Relaxed crystal structures

KLi2VO4 (I-42m), relaxed in r2SCAN:
{"group": "I-42m", "cell": {"a": 5.305, "c": 7.069}, "sites": [["V", "2a", 0, 0, 0], ["K", "2b", 0, 0, 0.5], ["Li", "4d", 0, 0.5, 0.25], ["O", "8i", 0.1843, 0.1843, 0.1439]]}

NaLi2VO4 (Pc), relaxed in r2SCAN:
{"group": "Pn", "cell": {"a": 6.433, "b": 5.727, "c": 5.111, "beta": 89.56}, "sites": [["V", "2a", 0, 0.8366, 0], ["Li", "2a", 0.5014, 0.8441, 0.995], ["Na", "2a", 0.2445, 0.3395, 0.9832], ["Li", "2a", 0.7516, 0.3165, 0.9943], ["O", "2a", 0.2236, 0.7152, 0.8757], ["O", "2a", 0.7831, 0.6675, 0.9335], ["O", "2a", 0.9746, 0.1125, 0.8764], ["O", "2a", 0.523, 0.1499, 0.8318]]}
